Relaxed surfaces of KBa3TaO6 (R-3c)

Miller indices refer to the conventional cell with roughly a = 10.2 Å, c = 12.9 Å. A slab's termination, or an adsorbate's site, needn't be the most stable one. Unless it was free, the lattice is the bulk crystal's, which may come from another functional.

A (11-20) slab (12 Ba, 4 K, 24 O and 4 Ta atoms), relaxed in r2SCAN:
44
Lattice="7.2614 0 0 0.1845 10.3325 0 0 0 24.5093" pbc="T T F"
Ba 0.93 0.794 8.118
Ba 2.793 4.373 8.118
O 0.586 6.085 8.059
O 3.321 9.414 8.059
Ba 5.584 7.749 8.364
O 3.178 1.809 8.837
O 0.545 3.358 8.837
O 5.314 5.194 9.071
O 5.855 10.304 9.071
K 1.954 7.749 9.505
Ta 3.732 0.03 9.621
K 5.492 2.583 9.573
Ta 7.252 5.137 9.621
O 1.974 5.202 10.342
O 1.934 10.296 10.342
O 6.929 6.895 10.613
O 4.24 8.604 10.613
O 4.231 1.024 11.347
Ba 1.861 2.583 11.299
O 6.753 4.142 11.347
Ba 4.468 5.919 11.598
Ba 6.701 9.58 11.598
Ba 0.837 5.919 12.912
Ba 3.07 9.58 12.912
O 0.6 1.024 13.162
Ba 5.492 2.583 13.21
O 3.123 4.142 13.162
O 3.298 6.895 13.896
O 0.609 8.604 13.896
O 5.604 5.202 14.167
O 5.565 10.296 14.167
Ta 0.102 0.03 14.888
K 1.861 2.583 14.936
Ta 3.621 5.137 14.888
K 5.584 7.749 15.004
O 1.683 5.194 15.439
O 2.225 10.304 15.439
O 6.808 1.809 15.673
O 4.176 3.358 15.673
Ba 1.954 7.749 16.145
Ba 4.56 0.794 16.392
Ba 6.424 4.373 16.392
O 4.217 6.085 16.45
O 6.952 9.414 16.45

A (01-12) slab (12 Ba, 4 K, 24 O and 4 Ta atoms), relaxed in r2SCAN:
44
Lattice="7.2614 0 0 0 10.2037 0 0 0 26.1325" pbc="T T F"
K 1.329 9.926 7.67
Ba 1.718 3.651 8.242
O 6.61 9.066 8.839
O 2.784 6.077 8.851
O 0.497 1.555 9.305
O 3.782 3.488 9.467
Ba 4.213 8.394 9.824
Ba 0.501 6.927 9.917
O 1.753 9.453 10.284
Ta 7.054 0.018 10.38
O 5.274 5.808 10.419
O 1.37 4.379 10.51
Ta 3.459 5.158 10.476
O 5.225 0.658 10.578
Ba 6.216 3.209 11.057
Ba 2.703 1.748 11.25
O 2.855 6.748 11.579
O 6.587 8.563 11.571
O 0.324 0.983 12.09
O 3.797 4.132 12.177
K 1.458 5.022 13.017
Ba 1.594 8.759 12.999
K 5.342 0.08 13.116
Ba 5.206 6.546 13.133
O 3.003 0.97 13.955
O 6.476 4.118 14.043
O 0.213 6.742 14.562
O 3.945 8.557 14.554
Ba 4.097 3.354 14.882
Ba 0.584 1.892 15.076
O 5.43 0.722 15.623
O 1.575 4.444 15.554
O 1.526 9.498 15.713
Ta 3.341 10.148 15.657
Ta 7.007 5.084 15.753
O 5.047 5.853 15.848
Ba 6.299 8.378 16.216
Ba 2.587 6.911 16.308
O 3.018 1.614 16.666
O 6.303 3.547 16.827
O 0.19 6.24 17.294
O 4.016 9.229 17.281
Ba 5.082 1.451 17.891
K 5.472 5.379 18.463

A (12-32) slab (24 Ba, 8 K, 48 O and 8 Ta atoms), relaxed in r2SCAN:
88
Lattice="10.3342 0 0 0.1297 12.523 0 0 0 27.6312" pbc="T T F"
K 7.864 3.301 7.425
Ba 0.853 7.158 8.086
O 9.364 5.34 8.187
O 10.321 2.55 8.369
O 5.588 2.29 8.482
O 1.795 4.758 8.483
Ba 2.914 2.365 8.669
O 1.05 11.744 8.693
Ba 6.337 12.484 8.964
O 9.466 8.687 9.152
Ta 0.117 4.171 9.317
O 8.731 11.334 9.437
Ta 10.43 10.372 9.495
O 1.817 9.114 9.572
Ba 4.533 8.58 10.049
Ba 8.059 6.537 10.056
Ba 9.715 1.109 10.434
O 8.77 3.66 10.407
O 5.411 6.071 10.427
K 2.788 11.555 10.574
O 1.281 3.179 10.749
K 2.862 5.36 10.705
O 0.236 5.927 10.662
O 4.141 1.153 10.881
Ba 6.127 3.244 10.85
O 5.305 10.981 10.947
O 6.923 0.649 11.274
O 0.278 10.714 11.358
Ba 7.846 10.33 11.759
O 6.431 8.13 11.928
Ba 1.061 8.115 11.999
O 3.673 7.529 12.119
Ta 5.191 0.114 12.223
Ta 5.437 6.372 12.391
O 7.112 5.377 12.584
Ba 9.795 4.409 12.74
Ba 2.682 2.38 12.843
O 4.329 4.794 12.817
O 3.648 12.016 13.109
O 0.137 1.525 13.307
O 5.308 1.703 13.391
K 7.89 1.094 13.642
O 6.4 11.548 13.552
Ba 4.636 9.494 13.731
Ba 1.05 11.5 13.901
K 8 7.377 13.989
O 9.619 9.445 14.08
O 0.248 6.767 14.24
O 5.419 6.945 14.324
O 2.038 8.977 14.522
O 1.227 3.677 14.814
Ba 2.874 6.091 14.789
Ba 6.096 4.061 14.891
O 8.778 3.094 15.047
Ta 0.119 2.099 15.24
Ta 0.365 8.356 15.409
O 1.883 0.941 15.512
Ba 4.495 0.355 15.632
O 9.459 0.341 15.704
Ba 8.174 10.663 15.872
O 5.408 10.279 16.274
O 8.967 7.821 16.357
O 1.415 7.317 16.75
O 0.381 10.012 16.684
Ba 9.763 5.226 16.781
K 2.694 3.11 16.926
O 4.275 5.291 16.883
O 5.32 2.544 16.969
K 2.897 9.438 17.057
O 0.145 2.4 17.204
O 7.12 4.811 17.224
Ba 6.175 7.361 17.197
Ba 7.831 1.934 17.575
Ba 1.153 12.413 17.582
Ta 5.59 10.621 18.136
O 3.869 11.88 18.059
O 7.289 9.66 18.194
Ta 5.439 4.3 18.315
O 6.554 12.306 18.479
Ba 9.683 8.51 18.668
O 4.635 9.249 18.939
Ba 2.642 6.105 18.962
O 3.761 3.712 19.149
O 10.302 6.181 19.149
O 5.569 5.92 19.262
O 6.526 3.13 19.444
Ba 4.703 1.312 19.545
K 8.026 5.17 20.206

A (10-11) slab (12 Ba, 4 K, 24 O and 4 Ta atoms), relaxed in r2SCAN with the first 15 atoms held:
44
Lattice="7.2614 0 0 -0.0923 7.2608 0 0 0 29.3472" pbc="T T F"
Ta 7.077 0.182 12.282
O 1.629 6.945 12.725
O 0.228 2.094 12.786
Ba 4.119 5.637 13.034
O 2.942 3.33 14.007
K 5.215 2.02 14.097
Ba 0.489 4.587 14.097
O 6.462 7.024 14.187
Ba 1.585 0.97 15.16
O 5.26 4.295 15.408
O 2.831 5.758 15.469
Ta 3.354 3.858 15.912
O 3.876 1.958 16.355
O 1.448 3.422 16.416
Ba 5.123 6.746 16.664
Ba 1.914 0.919 8.148
O 5.369 4.409 8.419
O 3.001 5.774 8.476
O 4.072 1.981 8.777
Ta 3.587 3.959 8.925
O 1.717 3.258 9.039
Ba 5.302 6.856 9.315
O 0.465 0.62 10.303
Ba 6.49 3.057 10.36
K 1.494 5.519 10.523
O 3.853 4.178 10.756
O 5.215 0.733 11.702
Ba 2.717 1.957 11.73
O 6.538 5.59 11.691
O 0.23 0.668 17.606
O 3.766 4.419 17.733
K 1.453 5.696 17.721
Ba 6.177 3.052 17.785
Ba 2.564 2.018 18.872
O 6.462 5.541 18.951
O 5.027 0.745 19.057
Ta 6.955 0.236 19.655
O 1.464 6.915 20
O 7.22 2.149 20.078
Ba 4.039 5.7 20.136
O 2.858 3.63 20.855
Ba 0.577 4.541 21.12
O 6.163 6.864 21.318
K 4.827 1.867 21.6

A (21-34) slab (30 Ba, 10 K, 60 O and 10 Ta atoms), relaxed in r2SCAN:
110
Lattice="7.2614 0 0 -0.1845 22.8741 0 0 0 28.3657" pbc="T T F"
O 0.169 19.693 8.155
O 6.331 16.824 8.708
Ba 5.832 21.641 9.019
Ba 5.039 2.757 9.124
K 4.786 12.962 9.09
K 1.553 1.387 9.307
O 3.562 22.835 9.371
O 4.106 5.157 9.48
O 5.22 7.694 9.462
Ta 6.853 18.497 9.476
O 4.924 19.195 9.457
Ba 2.38 20.394 9.523
Ba 3.953 16.72 9.721
Ta 3.463 7.01 9.891
O 2.646 13.904 9.873
O 1.45 17.855 9.931
O 1.665 6.294 10.041
O 2.825 8.919 9.964
O 0.008 3.334 10.09
Ba 1.672 11.242 10.388
Ba 0.359 15.371 10.425
O 6.582 0.725 10.728
Ba 6.476 5.787 10.712
O -0.004 20.144 10.807
Ba 5.099 9.505 11.268
O 5.137 14.348 11.265
O 6.299 17.41 11.421
O 3.796 11.869 11.475
O 4.971 2.944 11.586
Ba 2.578 4.353 11.679
O 3.805 6.886 11.744
Ta 6.971 2.411 11.837
Ta 3.26 13.902 11.776
K 1.382 8.05 11.913
Ba 4.065 0.435 11.98
O 1.604 1.849 11.988
O 2.759 15.787 12.013
K 5.048 19.564 11.966
O 1.401 13.208 12.246
O 2.743 20.803 12.216
O 0.172 10.299 12.453
Ba 1.3 18.329 12.588
Ba 0.295 22.014 12.676
O 0.111 4.083 12.853
O 6.449 7.679 13.175
Ba 6.172 12.635 13.332
O 6.474 1.457 13.513
Ba 5.029 16.422 13.525
O 3.768 13.734 13.718
O 5.069 21.35 13.832
O 4.995 9.974 13.914
Ba 2.501 11.305 14.014
K 5.068 3.652 14.12
O 3.709 18.82 14.061
Ta 6.892 9.335 14.183
K 1.455 15.017 14.246
Ta 3.169 20.772 14.183
O 2.629 22.723 14.304
Ba 4.022 7.365 14.351
O 1.528 8.696 14.452
O 1.27 20.194 14.534
O 2.755 4.935 14.647
Ba 1.495 2.247 14.841
O 0.05 17.213 14.852
Ba 0.351 6.034 15.033
O 0.074 10.99 15.191
O 6.412 14.586 15.513
Ba 6.044 19.529 15.69
Ba 5.223 0.341 15.778
O 6.351 8.37 15.913
O 5.123 5.462 16.12
O 3.595 20.741 16.149
O 3.765 2.882 16.353
O 4.919 16.821 16.378
Ba 2.458 18.234 16.385
K 1.29 21.979 16.399
K 5.141 10.619 16.452
Ta 6.814 16.258 16.529
Ta 3.263 4.768 16.59
O 2.718 11.783 16.622
Ba 3.945 14.316 16.687
O 1.552 15.726 16.779
O 0.224 1.26 16.944
O 2.727 6.801 16.89
O 1.386 4.321 17.101
Ba 1.424 9.165 17.098
O -0.059 17.944 17.638
O 6.343 21.4 17.559
Ba 0.047 12.882 17.653
Ba 6.164 3.298 17.94
Ba 4.851 7.428 17.978
O 4.858 12.375 18.324
O 6.515 15.335 18.276
O 5.074 0.815 18.435
O 3.698 9.75 18.401
O 3.877 4.765 18.493
Ta 3.061 11.659 18.474
Ba 2.57 1.95 18.644
Ba 3.959 21.15 18.842
Ta 6.931 0.172 18.89
O 1.303 10.975 18.904
O 2.417 13.513 18.885
O 1.415 22.348 18.909
O 2.776 18.708 18.995
K 4.97 17.283 19.058
Ba 1.485 15.913 19.241
K 1.738 5.708 19.276
Ba 0.507 19.902 19.347
O 0.192 1.846 19.658
O 6.169 21.85 20.211

A (31-42) slab (30 Ba, 10 K, 60 O and 10 Ta atoms), relaxed in r2SCAN:
110
Lattice="7.2614 0 0 0.3691 23.0469 0 0 0 27.2365" pbc="T T F"
K 1.678 2.244 7.702
K 3.016 17.102 7.699
O 0.565 17.459 7.922
K 0.351 6.171 8.257
O 5.345 4.826 8.438
Ba 6.208 10.298 8.4
O 6.986 0.914 8.828
O 5.413 16.672 8.792
Ba 4.648 0.147 8.941
O 4.084 11.457 8.875
Ba 5.845 19.15 8.91
O 3.075 6.531 9.107
O 3.925 2.601 9.277
O 1.746 4.193 9.274
Ta 3.694 4.721 9.308
Ta 7.336 16.227 9.26
Ba 2.118 13.149 9.379
O 3.706 20.757 9.372
Ba 2.959 9.156 9.514
O 6.934 14.339 9.503
O 0.39 8.404 9.588
O 1.984 15.761 9.65
Ba 6.638 3.107 10.188
O 0.58 11.048 10.204
Ba 1.275 22.255 10.184
O 6.13 21.11 10.673
O 5.413 9.603 10.773
O 7.088 17.144 10.901
Ba 5.604 12.397 11.02
Ba 4.349 16.19 11.001
O 4.061 4.804 11.151
Ta 7.279 9.225 11.326
Ta 4.072 20.742 11.296
O 3.74 22.769 11.262
O 4.573 18.836 11.376
Ba 1.799 6.268 11.597
Ba 2.96 2.386 11.724
O 3.261 13.745 11.712
O 1.976 8.993 11.865
O 2.264 20.44 11.968
O 0.6 1.174 12.083
O 6.821 7.631 12.34
K 2.032 11.526 12.443
K 5.602 0.006 12.488
O 0.621 4.002 12.526
Ba 1.034 15.4 12.483
Ba 7.019 19.303 12.555
O 5.475 2.583 12.919
O 6.997 10.407 12.938
O 5.788 14.272 12.96
O 4.722 20.938 13.24
Ba 5.496 5.352 13.32
Ba 4.483 9.111 13.275
Ta 0.092 2.374 13.618
O 4.342 11.938 13.646
Ta 3.907 13.897 13.618
O 3.473 15.856 13.59
Ba 2.319 22.442 13.916
O 3.093 6.856 13.996
Ba 3.332 18.683 13.962
O 1.97 2.164 14.318
O 2.027 13.522 14.276
O 0.818 17.387 14.298
O 6.825 0.746 14.711
K 1.844 4.741 14.748
Ba 0.796 8.491 14.682
Ba 6.781 12.394 14.754
K 5.783 16.268 14.793
O 0.994 20.163 14.897
O 6.846 3.573 15.154
O 5.551 7.354 15.268
O 5.839 18.801 15.372
Ba 4.486 2.361 15.512
O 4.554 14.049 15.525
Ba 6.016 21.526 15.64
Ta 3.743 7.052 15.94
O 3.242 8.958 15.861
Ta 0.536 18.569 15.911
O 4.075 5.025 15.974
O 3.754 22.99 16.086
Ba 3.466 11.604 16.236
Ba 2.211 15.397 16.216
O 0.727 10.65 16.335
O 2.402 18.191 16.463
O 1.685 6.684 16.564
Ba 0.808 1.64 17.048
O 7.235 16.747 17.032
Ba 6.54 5.539 17.053
O 5.831 12.033 17.587
O 7.425 19.39 17.649
O 0.881 13.455 17.733
Ba 4.856 18.638 17.722
Ta 3.752 0.027 17.928
O 4.109 7.037 17.865
Ba 5.696 14.645 17.857
O 5.7 0.554 17.963
O 3.521 2.146 17.96
Ta 0.478 11.568 17.977
O 4.74 21.263 18.129
Ba 2.797 4.6 18.295
Ba 1.97 8.644 18.327
O 0.46 3.833 18.409
O 2.402 11.122 18.445
O 3.731 16.337 18.361
Ba 1.607 17.496 18.836
O 2.469 22.968 18.798
K 7.464 21.623 18.979
O 7.25 10.335 19.314
K 5.768 2.503 19.534
K 4.799 10.692 19.538

A (21-34) slab (30 Ba, 10 K, 60 O and 10 Ta atoms), relaxed in r2SCAN with the first 36 atoms held:
110
Lattice="7.2614 0 0 -0.1845 22.8741 0 0 0 27.1873" pbc="T T F"
O 2.942 7.105 11.62
O 1.629 10.94 11.551
O 1.355 22.416 11.628
O 0.153 19.44 11.92
Ba 1.585 4.501 11.964
Ba 0.489 8.268 12.104
O 0.135 13.206 12.374
O 6.48 16.785 12.509
Ba 6.127 21.722 12.779
Ba 5.215 2.616 12.919
O 6.462 10.551 12.963
O 3.858 0.011 13.263
O 5.26 7.575 13.254
O 4.986 19.051 13.332
O 3.876 5.059 13.411
Ba 2.496 20.389 13.454
K 1.585 1.283 13.594
Ta 3.354 7.001 13.594
K 5.123 12.72 13.594
Ta 6.892 18.438 13.594
Ba 4.027 16.487 13.733
O 2.831 8.943 13.777
O 1.448 6.427 13.933
O 2.849 13.991 13.924
O 1.537 17.825 13.855
O 0.246 3.451 14.225
Ba 1.492 11.386 14.269
Ba 0.396 15.154 14.408
O 0.043 20.091 14.678
O 6.572 0.796 14.814
Ba 6.219 5.734 15.083
Ba 5.123 9.501 15.223
O 6.37 17.436 15.267
O 5.078 3.062 15.637
O 3.766 6.897 15.568
O 5.168 14.46 15.559
O 6.278 2.95 8.202
K 4.436 21.586 8.209
Ba 6.026 8.082 8.442
Ba 5.207 12.165 8.508
O 5.219 5.521 8.683
O 3.775 8.939 8.843
O 1.496 4.252 8.88
K 1.695 10.573 8.874
O 4.231 14.31 8.877
O 5.343 16.836 8.977
Ba 3.757 2.688 9.05
Ta 6.849 4.469 9.115
Ba 2.657 6.631 9.051
O 6.657 21.285 9.135
O 2.913 0.321 9.321
Ta 3.551 16.197 9.348
O 2.915 18.022 9.293
O 1.768 15.401 9.513
Ba 0.201 0.794 9.596
O 0.145 12.481 9.608
O 0.214 6.46 9.85
Ba 1.471 20.327 9.77
O 6.654 9.82 10.173
Ba 6.561 15.068 10.278
Ba 5.252 18.96 10.461
O 6.553 3.819 10.833
O 5.253 0.829 10.962
O 5.049 12.06 10.986
O 3.767 21.143 11.014
Ta 3.418 0.13 11.246
Ba 2.651 13.545 11.153
O 3.844 15.989 11.189
K 5.247 5.943 11.337
Ta 7.017 11.588 11.318
K 1.482 17.298 11.326
O 2.896 2.207 11.47
Ba 4.107 9.642 11.455
Ba 2.601 4.36 15.732
O 3.812 11.795 15.717
Ta 6.952 2.414 15.87
K 1.46 8.059 15.851
Ta 3.29 13.872 15.942
K 5.041 19.578 15.862
Ba 4.057 0.457 16.035
O 2.679 20.887 15.999
O 1.659 1.942 16.202
O 1.455 13.173 16.226
O 2.756 15.733 16.174
O 0.155 10.183 16.354
Ba 1.272 17.916 16.727
Ba -0.037 21.808 16.909
O 0.053 4.182 17.014
O 6.494 7.542 17.338
Ba 5.052 16.549 17.417
O 6.563 1.521 17.579
Ba 6.507 13.208 17.591
O 4.755 21.475 17.674
Ta 2.972 20.679 17.839
O 3.795 13.681 17.866
O 3.609 18.854 17.894
Ba 4.051 7.371 18.136
Ta 7.12 9.533 18.073
Ba 2.95 11.314 18.137
O 7.128 15.591 18.053
O 1.181 20.04 18.21
K 5.013 3.429 18.314
O 2.932 5.063 18.344
O 5.212 9.75 18.308
O 2.292 22.567 18.311
O 1.489 8.481 18.504
Ba 1.501 1.837 18.679
Ba 0.682 5.92 18.745
O 0.429 11.052 18.985
K 2.087 15.29 18.978
